Relaxed structures from a DFT study of N on O's site next to Ti on Hf's site in HfO2 (Pca21)

They can include metastable forms and reference structures, such as a clean host or a free molecule. Learned potentials proposed many of the starting structures, and made any amorphous part.

A periodic cell (Hf47NO95Ti, charge +3), relaxed in HSE06:
144
Lattice="-5.245 -10.0681 5.0615 -5.245 5.0341 -10.1229 5.245 -5.0341 -10.1229" pbc="T T T"
Hf -0.098 -1.065 -17.879
O -1.392 0.066 -16.469
O -1.353 -4.787 -16.44
O -2.772 -2.639 -15.701
Hf -2.429 -6.2 -15.176
Ti -2.54 -0.762 -15.185
Hf 0.221 -4.006 -15.106
N -1.542 -2.446 -15.02
O -1.245 0.172 -13.953
O -3.865 -5.266 -13.906
O -1.234 -4.89 -13.863
O -3.809 -0.152 -13.918
O -1.907 -2.278 -13.655
O -4.546 -7.928 -13.366
O -1.925 -7.225 -13.376
O -4.511 -2.883 -13.366
O 0.687 -2.846 -13.393
Hf -2.777 -8.893 -12.642
Hf -5.436 -6.26 -12.632
Hf -0.177 -6.259 -12.601
Hf -2.843 -3.976 -12.601
Hf 2.453 -3.846 -12.634
Hf -0.116 -1.133 -12.637
Hf -2.798 1.225 -12.616
O -4.074 -10.283 -11.398
O -1.424 -9.892 -11.369
O -4.041 -5.25 -11.377
O 1.204 -5.219 -11.378
O -1.43 -4.888 -11.352
O 3.831 -4.827 -11.392
O -4.035 -0.183 -11.393
O -1.408 0.168 -11.418
O -0.759 -2.215 -10.958
O -5.973 -7.25 -10.855
O -3.345 -2.853 -10.896
O 1.895 -2.851 -10.852
O -3.324 -7.915 -10.835
O -0.704 -7.231 -10.813
O -5.966 -2.186 -10.846
O -3.335 2.183 -10.833
Hf -2.457 -11.258 -10.11
Hf -5.05 -8.885 -10.111
Hf 0.182 -8.909 -10.094
Hf -2.45 -6.234 -10.075
Hf 2.784 -6.203 -10.12
Hf -5.085 -3.865 -10.113
Hf 0.146 -3.861 -10.121
Hf -2.465 -1.173 -10.125
Hf -5.082 1.183 -10.13
O -3.837 -10.253 -8.854
O -3.834 -5.221 -8.852
O -6.464 -4.844 -8.86
O 4.027 -4.798 -8.894
O -3.847 -0.167 -8.859
O -6.467 0.197 -8.858
O -1.229 0.192 -8.878
O -1.204 -9.881 -8.837
O 1.409 -5.218 -8.846
O -1.21 -4.853 -8.844
O -1.903 -2.186 -8.351
O -1.913 -12.23 -8.302
O -4.528 -7.895 -8.317
O 0.784 -7.888 -8.258
O -7.154 -7.194 -8.307
O -1.883 -7.215 -8.283
O 3.39 -7.176 -8.268
O -4.52 -2.858 -8.327
O 0.711 -2.853 -8.326
O -7.147 -2.16 -8.31
O -4.563 2.192 -8.306
Hf 2.534 -8.915 -7.666
Hf -0.153 -11.217 -7.567
Hf -2.78 -8.888 -7.576
Hf -5.404 -6.193 -7.59
Hf -0.15 -6.21 -7.584
Hf -8.039 -3.851 -7.603
Hf -2.779 -3.867 -7.582
Hf 2.433 -3.844 -7.604
Hf -5.396 -1.191 -7.595
Hf -0.182 -1.156 -7.604
Hf -2.813 1.186 -7.592
O -4.039 -10.251 -6.325
O 1.252 -10.051 -6.3
O -1.423 -9.88 -6.302
O -9.265 -5.192 -6.334
O -4.018 -5.23 -6.323
O 1.238 -5.223 -6.302
O -1.387 -4.863 -6.314
O -6.639 -4.821 -6.328
O -3.99 -0.231 -6.322
O -1.421 0.201 -6.332
O -0.697 -12.195 -5.771
O -3.299 -7.9 -5.771
O -5.951 -7.205 -5.795
O -0.582 -7.218 -5.759
O -3.317 -2.879 -5.779
O 1.936 -2.906 -5.761
O -8.591 -2.793 -5.818
O -0.706 -2.168 -5.799
O -5.938 -2.145 -5.767
O -3.527 2.233 -5.804
Hf 0.178 -13.882 -5.099
Hf -2.479 -11.249 -5.052
Hf -7.669 -6.199 -5.077
Hf -5.061 -3.862 -5.055
Hf -2.432 -1.196 -5.063
Hf -5.075 -8.872 -5.044
Hf 0.076 -8.936 -4.959
Hf -2.436 -6.21 -5.043
Hf 0.14 -3.835 -5.039
O -3.85 -10.253 -3.796
O -1.239 -9.904 -3.775
O -9.081 -5.208 -3.831
O -3.82 -5.231 -3.794
O -6.457 -4.851 -3.792
O -1.195 -4.868 -3.779
O -3.852 -0.201 -3.786
O -1.233 0.188 -3.795
O -1.928 -12.244 -3.254
O -7.178 -7.202 -3.26
O -1.891 -7.244 -3.264
O -1.91 -2.183 -3.25
O -4.546 -7.894 -3.249
O -4.538 -2.877 -3.235
O 0.699 -2.848 -3.242
Hf -2.815 -8.9 -2.507
Hf -5.428 -6.211 -2.518
Hf -0.17 -6.234 -2.508
Hf -2.788 -3.867 -2.518
Hf -0.175 -1.157 -2.519
O -4.041 -10.271 -1.26
O -1.416 -9.9 -1.258
O -4.046 -5.227 -1.251
O -1.41 -4.855 -1.257
O -3.355 -7.896 -0.723
O -6.019 -7.24 -0.734
O -3.318 -2.869 -0.694
O -0.702 -2.143 -0.697
Hf -2.467 -11.243 0.012
Hf -5.09 -8.9 0.01
Hf -2.46 -6.227 -0.004
O -3.846 -10.248 1.264
O -3.822 -5.233 1.279
O -4.547 -7.878 1.81

A periodic cell (Hf47NO95Ti, charge +1), relaxed in HSE06:
144
Lattice="-5.245 -10.0681 5.0615 -5.245 5.0341 -10.1229 5.245 -5.0341 -10.1229" pbc="T T T"
Hf -0.213 -1.176 -17.725
O -1.4 -4.899 -16.469
O -1.421 0.225 -16.408
O -2.494 -2.578 -16.005
N -1.057 -2.265 -15.891
Hf -2.452 -6.201 -15.164
Hf 0.171 -3.922 -15.166
Ti -2.386 -0.901 -15.107
O -3.863 -5.224 -13.916
O -1.237 -4.839 -13.909
O -3.775 -0.169 -13.928
O -1.207 0.21 -13.932
O -4.538 -7.903 -13.361
O -1.922 -7.214 -13.378
O -4.513 -2.851 -13.439
O 0.699 -2.868 -13.384
O -1.963 -2.086 -13.324
Hf 2.447 -3.862 -12.656
Hf -2.786 -3.815 -12.655
Hf -0.192 -1.192 -12.654
Hf -2.792 -8.904 -12.643
Hf -5.414 -6.235 -12.619
Hf -0.177 -6.224 -12.64
Hf -2.789 1.2 -12.627
O -4.073 -10.277 -11.378
O -1.426 -9.885 -11.365
O -4.031 -5.214 -11.387
O 1.212 -5.225 -11.395
O -1.411 -4.846 -11.386
O 3.845 -4.822 -11.387
O -4.039 -0.172 -11.393
O -1.408 0.198 -11.388
O -3.344 -2.85 -10.852
O -5.955 -2.188 -10.867
O -3.322 -7.896 -10.842
O -5.945 -7.194 -10.823
O -0.699 -7.21 -10.834
O 1.914 -2.879 -10.848
O -0.707 -2.176 -10.839
O -3.333 2.186 -10.837
Hf -2.462 -11.246 -10.103
Hf -5.05 -8.874 -10.115
Hf 0.176 -8.892 -10.099
Hf -2.446 -6.203 -10.112
Hf 2.793 -6.202 -10.148
Hf -5.077 -3.87 -10.117
Hf 0.158 -3.869 -10.12
Hf -2.454 -1.17 -10.124
Hf -5.079 1.193 -10.129
O -3.836 -10.251 -8.852
O -3.831 -5.23 -8.854
O 1.408 -5.227 -8.857
O -1.213 -4.851 -8.854
O -6.461 -4.844 -8.851
O -3.842 -0.182 -8.862
O -6.451 0.176 -8.87
O -1.223 0.194 -8.858
O -1.198 -9.882 -8.83
O 4.025 -4.842 -8.845
O 3.378 -7.232 -8.429
O -1.906 -12.234 -8.296
O -4.529 -7.89 -8.301
O 0.777 -7.893 -8.28
O -7.159 -7.196 -8.305
O -1.883 -7.219 -8.304
O -4.529 -2.88 -8.311
O 0.701 -2.865 -8.313
O -7.148 -2.181 -8.331
O -1.922 -2.174 -8.316
O -4.545 2.186 -8.322
Hf 2.547 -8.917 -7.678
Hf -0.156 -11.227 -7.559
Hf -2.795 -8.894 -7.579
Hf -5.413 -6.201 -7.582
Hf -0.138 -6.215 -7.589
Hf -8.041 -3.853 -7.59
Hf -2.782 -3.871 -7.584
Hf 2.436 -3.861 -7.586
Hf -5.402 -1.204 -7.587
Hf -0.184 -1.175 -7.588
Hf -2.809 1.178 -7.593
O -4.047 -10.259 -6.321
O 1.223 -10.019 -6.306
O -1.445 -9.899 -6.298
O -9.273 -5.201 -6.324
O -4.017 -5.232 -6.322
O 1.265 -5.249 -6.292
O -1.381 -4.871 -6.324
O -6.654 -4.833 -6.317
O -4.021 -0.207 -6.33
O -1.427 0.193 -6.322
O -0.688 -12.202 -5.751
O -3.297 -7.901 -5.768
O -5.946 -7.202 -5.779
O -0.586 -7.234 -5.78
O -3.322 -2.877 -5.781
O 1.913 -2.854 -5.784
O -8.606 -2.795 -5.819
O -5.947 -2.183 -5.767
O -0.709 -2.181 -5.786
O -3.444 2.217 -5.794
Hf 0.17 -13.919 -5.053
Hf -5.078 -8.894 -5.058
Hf -7.692 -6.2 -5.05
Hf -5.065 -3.869 -5.052
Hf 0.187 -3.862 -5.057
Hf -2.449 -1.192 -5.061
Hf -2.494 -11.272 -5.049
Hf 0.033 -8.963 -4.964
Hf -2.429 -6.213 -5.049
O -3.853 -10.261 -3.786
O -1.257 -9.913 -3.764
O -9.076 -5.206 -3.802
O -3.806 -5.233 -3.793
O -6.448 -4.852 -3.781
O -1.178 -4.869 -3.792
O -3.849 -0.207 -3.795
O -1.228 0.188 -3.795
O -1.884 -7.247 -3.276
O 0.711 -2.858 -3.255
O -1.913 -2.178 -3.256
O -1.921 -12.253 -3.241
O -4.542 -7.891 -3.249
O -7.17 -7.205 -3.246
O -4.54 -2.872 -3.243
Hf -2.823 -8.896 -2.511
Hf -5.423 -6.215 -2.514
Hf -0.15 -6.217 -2.526
Hf -2.789 -3.859 -2.521
Hf -0.166 -1.169 -2.533
O -4.05 -10.253 -1.256
O -1.421 -9.881 -1.257
O -4.047 -5.221 -1.254
O -1.414 -4.859 -1.269
O -0.706 -2.167 -0.762
O -3.353 -7.89 -0.728
O -5.994 -7.225 -0.725
O -3.329 -2.868 -0.72
Hf -2.46 -11.237 0.012
Hf -5.093 -8.893 0.012
Hf -2.451 -6.227 -0.011
O -3.841 -10.244 1.268
O -3.82 -5.244 1.274
O -4.546 -7.881 1.81

A periodic cell (Hf47NO95Ti, charge -1), relaxed in HSE06:
144
Lattice="-5.245 -10.0681 5.0615 -5.245 5.0341 -10.1229 5.245 -5.0341 -10.1229" pbc="T T T"
Ti -0.107 -1.138 -17.58
O -1.422 -4.863 -16.436
O -1.426 0.159 -16.441
O -0.71 -2.183 -15.941
Hf -2.464 -6.23 -15.164
Hf 0.158 -3.857 -15.174
Hf -2.449 -1.183 -15.186
O -3.833 -5.21 -13.913
O -1.214 -4.848 -13.908
O -3.832 -0.188 -13.908
O -1.216 0.18 -13.914
O -4.524 -7.866 -13.402
O -1.912 -7.212 -13.368
O -4.54 -2.856 -13.366
O 0.692 -2.868 -13.359
O -1.911 -2.182 -13.383
Hf -2.821 -8.942 -12.653
Hf -5.412 -6.22 -12.649
Hf -0.174 -6.214 -12.64
Hf -2.792 -3.859 -12.645
Hf 2.447 -3.861 -12.641
Hf -0.175 -1.176 -12.645
Hf -2.797 1.176 -12.641
N -4.081 -10.34 -11.468
O -1.386 -9.867 -11.391
O -4.037 -5.221 -11.383
O 1.204 -5.214 -11.38
O -1.42 -4.848 -11.378
O 3.836 -4.843 -11.363
O -4.045 -0.169 -11.362
O -1.418 0.185 -11.383
O -5.96 -7.226 -10.864
O -3.335 -7.904 -10.84
O -0.703 -7.2 -10.822
O 1.908 -2.856 -10.839
O -3.332 -2.848 -10.843
O -5.954 -2.174 -10.842
O -0.716 -2.169 -10.833
O -3.329 2.175 -10.824
Hf -5.073 -8.948 -10.163
Hf -2.479 -11.227 -10.147
Hf 0.172 -8.895 -10.114
Hf -2.458 -6.224 -10.118
Hf 2.832 -6.232 -10.064
Hf -5.074 -3.858 -10.119
Hf 0.172 -3.86 -10.116
Hf -2.46 -1.159 -10.102
Hf -5.082 1.219 -10.073
O -3.842 -10.262 -8.853
O -1.224 -9.88 -8.861
O -3.832 -5.214 -8.856
O 1.425 -5.214 -8.851
O -6.451 -4.855 -8.862
O -1.204 0.187 -8.855
O 4.106 -4.902 -8.792
O -1.21 -4.846 -8.85
O -3.83 -0.124 -8.832
O -6.444 0.179 -8.842
O -1.929 -12.237 -8.294
O -4.534 -7.899 -8.316
O 0.69 -7.899 -8.301
O -7.166 -7.205 -8.307
O -1.923 -7.2 -8.301
O 3.313 -7.237 -8.324
O 0.708 -2.865 -8.305
O -4.53 -2.846 -8.321
O -7.157 -2.179 -8.316
O -1.923 -2.167 -8.306
O -4.562 2.297 -8.243
Hf -0.182 -11.249 -7.585
Hf -2.802 -8.894 -7.595
Hf 2.463 -8.88 -7.579
Hf -5.407 -6.223 -7.593
Hf -0.169 -6.211 -7.585
Hf -8.043 -3.864 -7.595
Hf -2.79 -3.861 -7.587
Hf 2.477 -3.879 -7.585
Hf -5.42 -1.177 -7.572
Hf -0.166 -1.177 -7.591
Hf -2.803 1.22 -7.557
O -9.278 -5.227 -6.363
O -4.037 -10.253 -6.326
O 1.197 -10.261 -6.316
O -1.414 -9.875 -6.324
O -4.028 -5.223 -6.326
O 1.209 -5.226 -6.32
O -6.65 -4.843 -6.333
O -1.409 -4.842 -6.319
O -4.045 -0.191 -6.317
O -1.412 0.187 -6.331
O -0.707 -12.244 -5.78
O -3.321 -7.897 -5.776
O 1.912 -7.901 -5.772
O -5.938 -7.213 -5.793
O -0.702 -7.202 -5.776
O -8.578 -2.861 -5.808
O -3.328 -2.858 -5.786
O 1.92 -2.869 -5.782
O -5.952 -2.181 -5.778
O -0.703 -2.168 -5.779
O -3.304 2.118 -5.715
Hf -2.444 -11.249 -5.062
Hf -5.073 -8.894 -5.055
Hf 0.17 -8.898 -5.056
Hf -7.691 -6.198 -5.066
Hf -2.446 -6.211 -5.052
Hf -5.071 -3.862 -5.053
Hf 0.173 -3.857 -5.057
Hf -2.46 -1.167 -5.06
Hf 0.173 -13.957 -5.044
O -9.024 -5.165 -3.884
O -3.828 -10.258 -3.797
O -1.211 -9.887 -3.791
O -3.817 -5.217 -3.791
O -6.427 -4.863 -3.8
O -1.203 -4.846 -3.786
O -3.839 -0.196 -3.788
O -1.218 0.194 -3.794
O -1.912 -12.258 -3.263
O -4.53 -7.894 -3.255
O -7.15 -7.205 -3.257
O 0.711 -2.855 -3.256
O -1.916 -2.174 -3.265
O -1.91 -7.205 -3.246
O -4.534 -2.864 -3.245
Hf -2.789 -8.895 -2.528
Hf -5.404 -6.205 -2.524
Hf -0.164 -6.201 -2.513
Hf -2.785 -3.851 -2.516
Hf -0.175 -1.17 -2.539
O -4.032 -10.254 -1.273
O -1.412 -9.882 -1.262
O -4.022 -5.224 -1.261
O -1.408 -4.839 -1.248
O -0.705 -2.18 -0.753
O -3.331 -7.891 -0.725
O -5.961 -7.209 -0.735
O -3.329 -2.856 -0.716
Hf -2.446 -11.252 0
Hf -5.079 -8.888 -0.004
Hf -2.451 -6.206 0.01
O -3.837 -10.253 1.245
O -3.831 -5.215 1.269
O -4.54 -7.89 1.792

A periodic cell (Hf47NO95Ti, charge +3), relaxed in DD-r2SCAN (21.2% exact exchange):
144
Lattice="-5.2256 -10.0338 5.043 -5.2256 5.0169 -10.086 5.2256 -5.0169 -10.086" pbc="T T T"
Hf -0.099 -1.062 -17.812
O -1.341 -4.765 -16.384
O -1.381 0.069 -16.408
O -2.778 -2.642 -15.639
Hf -2.421 -6.177 -15.123
Hf 0.22 -3.994 -15.055
Ti -2.536 -0.759 -15.132
N -1.54 -2.44 -14.968
O -3.853 -5.249 -13.857
O -3.803 -0.158 -13.868
O -1.25 0.178 -13.904
O -1.233 -4.868 -13.816
O -1.9 -2.265 -13.601
O -4.533 -7.905 -13.308
O -1.922 -7.192 -13.317
O -4.495 -2.876 -13.307
O 0.68 -2.842 -13.337
Hf -2.765 -8.863 -12.598
Hf -5.413 -6.233 -12.589
Hf -0.174 -6.235 -12.558
Hf -2.826 -3.961 -12.556
Hf 2.446 -3.833 -12.59
Hf -0.115 -1.127 -12.593
Hf -2.786 1.22 -12.571
O -4.052 -10.252 -11.359
O 3.826 -4.803 -11.352
O -4.011 -0.186 -11.353
O -1.394 0.175 -11.377
O -1.409 -9.85 -11.33
O -4.016 -5.237 -11.337
O 1.209 -5.204 -11.339
O -1.415 -4.865 -11.313
O -0.751 -2.2 -10.91
O -3.304 -7.895 -10.785
O -5.944 -7.217 -10.808
O -0.694 -7.198 -10.763
O -3.324 -2.849 -10.847
O 1.896 -2.846 -10.803
O -5.935 -2.169 -10.797
O -3.314 2.169 -10.783
Hf -2.447 -11.214 -10.075
Hf -5.033 -8.856 -10.077
Hf 0.181 -8.879 -10.061
Hf 2.774 -6.178 -10.085
Hf -5.065 -3.852 -10.079
Hf 0.147 -3.848 -10.086
Hf -2.455 -1.165 -10.088
Hf -5.063 1.178 -10.095
Hf -2.441 -6.209 -10.041
O 4.006 -4.775 -8.861
O -3.83 -10.222 -8.825
O -1.206 -9.84 -8.808
O -3.826 -5.207 -8.823
O 1.398 -5.204 -8.816
O -6.446 -4.821 -8.831
O -1.211 -4.83 -8.814
O -3.838 -0.171 -8.829
O -6.447 0.202 -8.83
O -1.229 0.198 -8.847
O -1.911 -12.179 -8.261
O -4.518 -7.875 -8.277
O -7.133 -7.161 -8.266
O -4.508 -2.854 -8.287
O 0.704 -2.848 -8.285
O -1.9 -2.169 -8.31
O -7.126 -2.144 -8.269
O -4.551 2.178 -8.266
O 0.773 -7.867 -8.218
O -1.883 -7.181 -8.242
O 3.37 -7.144 -8.227
Hf -2.768 -8.858 -7.551
Hf 2.523 -8.883 -7.637
Hf -5.382 -6.169 -7.564
Hf -0.149 -6.185 -7.559
Hf -2.767 -3.854 -7.557
Hf -8.007 -3.839 -7.578
Hf 2.427 -3.83 -7.578
Hf -5.374 -1.183 -7.569
Hf -0.179 -1.148 -7.577
Hf -2.799 1.182 -7.567
Hf -0.151 -11.175 -7.541
O -4.015 -10.221 -6.305
O 1.255 -10.027 -6.278
O -1.408 -9.837 -6.283
O -9.221 -5.18 -6.314
O -3.994 -5.216 -6.302
O 1.239 -5.207 -6.283
O -6.606 -4.797 -6.309
O -1.374 -4.838 -6.294
O -3.968 -0.232 -6.302
O -1.408 0.208 -6.311
O -5.921 -7.172 -5.764
O -8.551 -2.793 -5.787
O -0.695 -2.15 -5.767
O -3.505 2.222 -5.774
O -0.686 -12.144 -5.739
O -3.281 -7.879 -5.741
O -0.575 -7.182 -5.727
O -3.297 -2.873 -5.747
O 1.937 -2.903 -5.728
O -5.908 -2.129 -5.736
Hf 0.178 -13.837 -5.081
Hf -7.641 -6.173 -5.06
Hf -2.466 -11.206 -5.036
Hf -5.055 -8.843 -5.029
Hf -2.427 -6.186 -5.028
Hf -5.042 -3.849 -5.038
Hf 0.138 -3.821 -5.023
Hf -2.423 -1.188 -5.045
Hf 0.084 -8.902 -4.946
O -3.84 -10.222 -3.785
O -1.235 -9.86 -3.766
O -9.052 -5.193 -3.82
O -3.812 -5.218 -3.782
O -6.439 -4.827 -3.781
O -1.198 -4.842 -3.768
O -3.844 -0.206 -3.774
O -1.234 0.196 -3.783
O -1.926 -12.192 -3.233
O -4.534 -7.873 -3.227
O -7.156 -7.168 -3.238
O -1.889 -7.209 -3.242
O -4.526 -2.874 -3.213
O 0.691 -2.845 -3.219
O -1.908 -2.166 -3.228
Hf -2.801 -8.869 -2.5
Hf -5.405 -6.186 -2.513
Hf -0.167 -6.208 -2.501
Hf -2.776 -3.855 -2.51
Hf -0.172 -1.15 -2.511
O -4.017 -10.24 -1.259
O -1.401 -9.859 -1.257
O -1.396 -4.831 -1.255
O -4.022 -5.214 -1.249
O -3.333 -7.876 -0.71
O -5.988 -7.206 -0.721
O -3.298 -2.865 -0.681
O -0.691 -2.126 -0.683
Hf -2.457 -11.202 0.009
Hf -5.07 -8.87 0.008
Hf -2.449 -6.202 -0.005
O -3.838 -10.219 1.256
O -3.815 -5.218 1.273
O -4.535 -7.857 1.813

A periodic cell (Hf47NO95Ti, charge +1), relaxed in DD-r2SCAN (21.2% exact exchange):
144
Lattice="-5.2256 -10.0338 5.043 -5.2256 5.0169 -10.086 5.2256 -5.0169 -10.086" pbc="T T T"
Hf -0.211 -1.166 -17.666
O -1.384 -4.878 -16.414
O -1.405 0.23 -16.355
O -2.501 -2.587 -15.932
N -1.058 -2.255 -15.823
Hf -2.442 -6.176 -15.113
Hf 0.172 -3.911 -15.115
Ti -2.382 -0.895 -15.059
O -3.852 -5.21 -13.868
O -1.237 -4.816 -13.862
O -3.771 -0.173 -13.88
O -1.211 0.218 -13.886
O -4.5 -2.847 -13.378
O -4.526 -7.882 -13.304
O -1.919 -7.181 -13.32
O 0.692 -2.863 -13.327
O -1.961 -2.069 -13.263
Hf -2.78 -8.874 -12.6
Hf -5.39 -6.208 -12.578
Hf -0.174 -6.2 -12.597
Hf -2.771 -3.803 -12.61
Hf 2.44 -3.847 -12.613
Hf -0.189 -1.183 -12.611
Hf -2.776 1.195 -12.584
O 1.217 -5.21 -11.357
O 3.84 -4.798 -11.35
O -4.014 -0.176 -11.354
O -1.392 0.205 -11.351
O -4.051 -10.247 -11.339
O -1.411 -9.844 -11.328
O -4.005 -5.201 -11.349
O -1.395 -4.822 -11.348
O -3.301 -7.876 -10.793
O -5.915 -7.16 -10.775
O -0.688 -7.177 -10.785
O 1.917 -2.874 -10.798
O -3.321 -2.847 -10.8
O -5.923 -2.171 -10.818
O -0.695 -2.158 -10.79
O -3.311 2.172 -10.788
Hf -2.452 -11.203 -10.069
Hf 0.177 -8.863 -10.066
Hf -5.031 -8.843 -10.081
Hf -2.435 -6.178 -10.079
Hf 2.784 -6.176 -10.115
Hf -5.056 -3.857 -10.084
Hf 0.16 -3.855 -10.086
Hf -2.442 -1.162 -10.09
Hf -5.058 1.188 -10.095
O -3.829 -10.22 -8.823
O -1.199 -9.842 -8.803
O -3.822 -5.217 -8.826
O 1.399 -5.212 -8.829
O -6.442 -4.821 -8.823
O -1.213 -4.827 -8.826
O 4.005 -4.817 -8.819
O -3.832 -0.186 -8.833
O -6.43 0.182 -8.842
O -1.223 0.201 -8.829
O 3.358 -7.196 -8.39
O -1.903 -12.182 -8.257
O -4.517 -7.869 -8.262
O -7.137 -7.163 -8.266
O -1.881 -7.184 -8.263
O -4.516 -2.877 -8.27
O 0.695 -2.861 -8.272
O -7.125 -2.165 -8.292
O -1.918 -2.157 -8.276
O -4.534 2.172 -8.283
O 0.768 -7.872 -8.242
Hf -2.782 -8.864 -7.555
Hf 2.539 -8.884 -7.649
Hf -5.39 -6.176 -7.557
Hf -0.134 -6.19 -7.564
Hf -2.768 -3.858 -7.56
Hf -8.007 -3.84 -7.567
Hf 2.431 -3.846 -7.562
Hf -5.379 -1.197 -7.564
Hf -0.18 -1.167 -7.564
Hf -2.796 1.174 -7.569
Hf -0.152 -11.184 -7.534
O -4.021 -10.227 -6.301
O 1.23 -9.995 -6.284
O -1.428 -9.856 -6.28
O -9.228 -5.188 -6.304
O -3.991 -5.218 -6.303
O 1.273 -5.236 -6.272
O -6.619 -4.809 -6.298
O -1.364 -4.846 -6.304
O -3.996 -0.21 -6.31
O -1.412 0.201 -6.303
O 1.916 -2.851 -5.753
O -8.565 -2.794 -5.789
O -0.697 -2.163 -5.755
O -3.424 2.204 -5.764
O -0.676 -12.151 -5.722
O -3.277 -7.879 -5.738
O -5.915 -7.167 -5.749
O -0.577 -7.198 -5.749
O -3.3 -2.874 -5.75
O -5.916 -2.167 -5.736
Hf 0.171 -13.871 -5.039
Hf -2.481 -11.227 -5.035
Hf -5.057 -8.863 -5.042
Hf 0.042 -8.929 -4.951
Hf -7.663 -6.175 -5.036
Hf -2.419 -6.187 -5.035
Hf -5.045 -3.856 -5.037
Hf 0.187 -3.848 -5.042
Hf -2.438 -1.183 -5.045
O -3.842 -10.229 -3.777
O -1.254 -9.869 -3.757
O -9.05 -5.194 -3.79
O -3.799 -5.22 -3.783
O -6.431 -4.827 -3.772
O -1.182 -4.842 -3.782
O -3.841 -0.21 -3.785
O -1.229 0.195 -3.785
O -1.881 -7.21 -3.254
O -1.917 -12.2 -3.22
O -4.529 -7.87 -3.228
O -7.147 -7.171 -3.226
O -4.527 -2.869 -3.222
O 0.704 -2.854 -3.234
O -1.911 -2.16 -3.234
Hf -2.808 -8.865 -2.505
Hf -5.4 -6.189 -2.51
Hf -0.147 -6.19 -2.521
Hf -2.776 -3.846 -2.516
Hf -0.163 -1.16 -2.527
O -4.024 -10.223 -1.256
O -1.405 -9.84 -1.258
O -4.022 -5.208 -1.253
O -1.398 -4.834 -1.268
O -3.33 -7.869 -0.716
O -5.963 -7.191 -0.714
O -3.308 -2.863 -0.71
O -0.694 -2.15 -0.749
Hf -2.449 -11.195 0.008
Hf -5.072 -8.862 0.008
Hf -2.44 -6.201 -0.014
O -3.832 -10.214 1.26
O -3.811 -5.229 1.267
O -4.533 -7.859 1.812
